Relaxed surfaces of AsSn7Sr8O24 (P1)

Miller indices refer to the conventional cell with roughly a = 16.1 Å, b = 11.4 Å, c = 11.4 Å, alpha = 60.0°, beta = 45.0°, gamma = 45.0°. A slab's termination, or an adsorbate's site, needn't be the most stable one. Unless it was free, the lattice is the bulk crystal's, which may come from another functional.

A (010) slab (4 As, 96 O, 28 Sn and 32 Sr atoms), relaxed in r2SCAN with the first 71 atoms held:
160
Lattice="11.4125 0 0 -0.0167 11.4163 0 0 0 30.0491" pbc="T T F"
O 7.383 6.888 11.906
Sn 0.013 0.013 12.003
Sn 2.864 2.851 12.047
Sn 8.569 2.851 12.042
Sn 0.019 5.715 12.049
Sn 2.855 8.568 12.047
Sn 8.562 8.57 12.046
Sn 5.711 11.411 12.049
Sn 5.725 5.706 12.082
O 4.072 4.513 12.241
O 1.19 9.768 12.216
O 9.744 10.24 12.192
O 4.496 1.633 12.311
O 6.942 4.085 12.299
O 10.211 7.362 12.316
O 9.844 4.437 12.373
O 4.11 10.156 12.416
Sr 5.666 8.621 13.944
Sr 2.719 0.101 14.011
O 0.055 0.329 13.993
Sr 11.362 2.862 13.986
Sr 8.495 5.77 14.009
O 6.176 0.008 14.063
O 8.502 2.514 14.07
Sr 5.802 2.772 14.147
O 2.525 2.889 14.079
O 0.405 5.757 14.071
O 2.792 8.186 14.072
O 8.178 8.561 14.066
Sr 2.927 5.657 14.179
O 5.719 6.041 14.227
Sr 0.077 8.548 14.182
Sr 8.743 11.373 14.271
O 4.134 1.269 15.778
O 10.148 4.118 15.82
O 4.537 4.261 15.807
O 9.78 6.921 15.839
O 4.511 9.764 15.846
O 7.191 4.571 15.866
O 10.106 9.783 15.863
O 1.622 10.168 15.897
Sn 5.73 0.003 16.075
Sn 2.895 2.87 16.095
Sn 8.534 2.877 16.101
Sn 0.007 5.709 16.084
As 5.709 5.71 16.08
Sn 8.541 8.533 16.077
Sn 2.889 8.552 16.081
As 0.088 11.411 16.151
O 6.895 1.676 16.311
O 1.626 4.457 16.339
O 4.224 6.849 16.286
O 6.875 7.163 16.343
O 1.276 7.315 16.344
O 9.78 1.319 16.35
O 1.339 1.555 16.368
O 7.291 10.138 16.381
O 5.696 5.378 17.928
Sr 2.805 0.051 17.998
Sr 11.318 2.894 17.979
Sr 8.501 5.773 17.968
Sr 5.646 8.648 18.023
O 3.266 2.845 18.098
O 8.601 3.278 18.114
O 11.026 5.672 18.102
O 8.886 8.515 18.101
O 2.941 8.918 18.092
O 0.03 11.105 18.123
Sr 8.712 11.313 18.129
O 5.309 11.408 18.101
Sr 2.939 5.64 18.159
O 4.152 1.307 7.791
O 10.132 4.092 7.784
O 9.924 7.038 7.764
O 4.382 9.891 7.839
O 10.287 10.006 7.818
O 1.464 10.306 7.908
Sn 2.861 2.803 8.044
O 4.373 4.178 7.953
O 7.166 4.272 7.966
As 5.714 5.408 8.009
Sn 11.386 5.707 8.02
Sn 8.68 8.62 8.044
Sn 5.683 11.409 8.028
Sn 8.614 2.815 8.052
Sn 2.8 8.623 8.072
O 7.116 1.473 8.187
O 1.506 4.313 8.165
O 1.313 7.22 8.235
O 7.237 7.294 8.249
O 7.261 10.119 8.184
As 0.001 11.339 8.244
O 10.043 1.175 8.29
O 1.203 1.393 8.302
O 4.092 7.15 8.285
Sr 5.681 8.473 9.723
Sr 8.481 5.773 9.764
Sr 2.864 0.052 9.872
Sr 11.359 2.939 9.922
O 5.718 5.443 9.897
Sr 2.969 5.662 9.9
O 5.382 0.069 10.023
O 3.162 2.824 10.028
Sr 5.775 2.786 10.015
O 8.643 3.179 10.027
O 11.053 5.66 10.02
O 8.999 8.645 10.043
O 11.39 11.052 9.968
Sr 8.573 11.327 10.049
Sr 0.085 8.463 10.114
O 2.795 8.992 10.059
O 7.287 1.296 11.689
O 1.628 6.947 11.686
O 6.907 9.759 11.731
O 1.684 1.187 11.8
O 10.204 1.637 11.775
O 1.217 4.052 11.824
O 4.53 7.341 11.848
Sr 5.775 2.823 18.185
Sr 0.036 8.553 18.15
O 7.371 1.219 19.815
O 1.632 6.944 19.84
O 1.71 1.194 19.928
O 10.237 1.682 19.942
O 1.198 4.043 19.878
O 7.379 6.87 19.887
O 4.539 7.378 19.891
O 6.887 9.749 19.924
Sn 5.72 0.008 20.137
Sn 2.878 2.877 20.131
Sn 8.57 2.88 20.143
Sn -0.006 5.703 20.135
Sn 5.709 5.721 20.126
Sn 2.874 8.573 20.147
Sn 0.023 0.007 20.176
O 6.861 4.044 20.247
O 4.026 4.582 20.212
Sn 8.561 8.566 20.153
O 4.54 1.684 20.334
O 10.23 7.379 20.331
O 1.206 9.75 20.314
O 9.726 10.251 20.286
O 9.783 4.497 20.487
O 4.078 10.203 20.457
Sr 0.028 2.897 21.913
Sr 5.687 8.585 21.932
Sr 8.513 0.079 22.013
Sr 2.731 0.211 21.966
Sr 2.835 5.731 22.035
Sr 8.378 5.893 21.974
Sr 5.869 2.729 22.075
Sr 0.208 8.372 22.062
O 6.028 0.098 22.163
O 0.135 0.296 22.181
O 8.426 2.58 22.162
O 2.633 2.842 22.156
O 0.344 5.774 22.158
O 5.79 5.951 22.15
O 2.812 8.233 22.166
O 8.257 8.447 22.161

A (212) slab (4 As, 96 O, 28 Sn and 32 Sr atoms), relaxed in r2SCAN with the first 64 atoms held:
160
Lattice="11.4125 0 0 -0.0075 16.1557 0 0 0 26.6812" pbc="T T F"
O 0.003 6.228 11.623
O 0.048 14.111 11.643
Sr 8.769 1.806 11.91
Sn 5.737 4.028 11.949
Sr 8.659 5.996 11.886
O 5.334 6.054 11.918
Sr 8.648 9.976 11.902
O 5.327 14.133 11.946
Sr 8.73 14.104 11.851
As 0.107 16.082 11.948
Sn 5.739 0.002 11.957
O 6.185 2.015 11.962
Sn 0.023 4.075 11.967
Sr 2.809 6.188 12.019
As 0.017 8.076 11.955
Sn 5.727 8.071 11.954
Sr 2.803 10.146 12.015
O 6.126 10.085 12.003
Sn 0.032 12.073 11.951
Sn 5.74 12.107 11.961
Sr 2.807 14.235 12.005
Sr 2.728 2.066 12.055
O 0.065 2.084 12.283
O 0.026 9.928 12.286
O 9.944 7.869 13.095
O 1.691 12.249 13.134
O 4.144 0.3 13.223
O 1.68 4.273 13.151
O 7.293 4.4 13.246
O 4.088 8.317 13.166
O 7.347 12.466 13.203
O 9.782 15.883 13.273
O 1.182 7.813 13.408
O 1.341 15.865 13.508
O 4.506 3.766 13.587
O 10.203 4.311 13.584
O 6.996 7.811 13.56
O 4.519 11.839 13.608
O 10.24 12.285 13.596
O 6.896 15.922 13.63
O 8.512 10.083 14.431
O 8.511 2.008 14.468
Sr 5.811 1.93 14.725
O 2.534 1.998 14.843
Sr 11.371 2.092 14.816
Sn 2.873 4.03 14.805
Sn 8.579 4.036 14.805
Sr 5.761 5.973 14.781
O 3.193 6.054 14.76
Sn 2.848 8.079 14.778
Sn 8.609 8.074 14.797
Sr 5.797 9.974 14.794
O 2.485 10.09 14.807
Sn 2.869 12.109 14.816
Sn 8.575 12.109 14.814
Sr 5.783 13.998 14.757
O 3.268 14.135 14.799
Sr 11.32 14.254 14.847
Sn 2.897 16.139 14.824
Sn 8.536 16.132 14.831
Sr 11.366 6.133 14.894
Sr 11.386 10.211 14.867
O 8.661 6.064 15.163
O 8.602 14.119 15.231
O 10.249 3.945 8.013
O 4.517 4.146 8.021
O 6.6 8.048 8.019
O 10.306 12.08 8.01
O 4.551 12.216 8.02
O 1.213 16 7.96
O 6.61 16.118 7.982
O 1.026 7.976 8.073
Sr 0.102 1.964 8.709
O 2.84 10.079 8.849
O 2.746 2.018 8.927
Sr 5.616 2.094 8.93
Sr 11.372 10.051 8.911
Sr 5.578 10.155 8.934
Sr 11.316 14.188 8.938
Sn 8.251 0.025 9.011
Sr 11.387 6.016 9.021
O 8.601 9.994 9.039
Sr 5.496 6.128 9.065
O 8.903 6.176 9.055
Sn 8.233 8.041 9.061
Sn 8.725 12.083 9.136
Sr 5.666 14.136 9.059
O 8.545 14.093 9.1
O 8.097 2.116 9.155
Sn 2.987 4.021 9.209
Sn 8.693 4.032 9.168
Sn 2.592 8.115 9.218
Sn 3 12.092 9.189
Sn 2.697 16.151 9.19
O 2.86 6.09 9.382
O 2.864 14.116 9.424
O 10.119 0.175 9.587
O 6.908 12.101 10.13
O 4.495 0.158 10.21
O 1.166 3.948 10.16
O 6.933 4.411 10.18
O 1.209 11.881 10.2
O 4.409 8.266 10.255
O 10.346 8.326 10.507
O 7.396 7.881 10.848
O 1.669 0.118 10.93
O 4.061 3.753 10.87
O 9.717 3.938 10.901
O 4.079 11.846 10.863
O 9.733 11.951 10.888
O 7.428 15.948 10.873
O 1.577 8.264 10.974
O 10.358 8.253 15.777
O 4.66 0.126 15.898
O 10.207 0.22 15.935
O 6.878 3.847 15.866
O 1.171 4.21 15.863
O 6.851 11.922 15.894
O 1.17 12.35 15.868
O 4.495 8.285 16.087
O 7.443 8.317 16.386
O 9.828 3.634 16.525
O 1.6 7.798 16.484
O 4.022 3.725 16.556
O 9.766 11.803 16.591
O 4.01 12.098 16.607
O 1.657 15.937 16.571
O 7.233 0.077 16.687
As 5.517 0.016 17.411
O 5.468 5.918 17.42
O 5.717 14.305 17.388
Sn 11.21 0.008 17.644
Sn 0.153 4.036 17.59
Sn 5.823 3.966 17.555
O 11.021 6.005 17.58
Sn 11.196 8.066 17.565
O 0.312 10.045 17.604
Sn 0.143 12.109 17.591
Sn 5.809 12.136 17.593
O 11.1 14.111 17.575
O 5.761 1.8 17.733
O 0.329 1.952 17.725
Sr 2.953 5.99 17.653
Sr 2.897 14.082 17.701
Sr 2.825 1.988 17.822
Sr 8.285 6.265 17.772
As 5.277 8.228 17.81
Sr 2.793 10.122 17.777
Sr 8.502 14.193 17.839
Sr 8.441 2.016 17.936
Sr 8.303 10.053 17.878
O 5.469 10.15 17.902
O 4.229 16.064 18.547
O 1.755 4.123 18.698
O 7.366 4.05 18.735
O 3.789 8.085 18.671
O 9.613 8.199 18.691
O 1.713 12.235 18.733
O 9.642 0.067 18.799
O 7.339 12.249 18.766
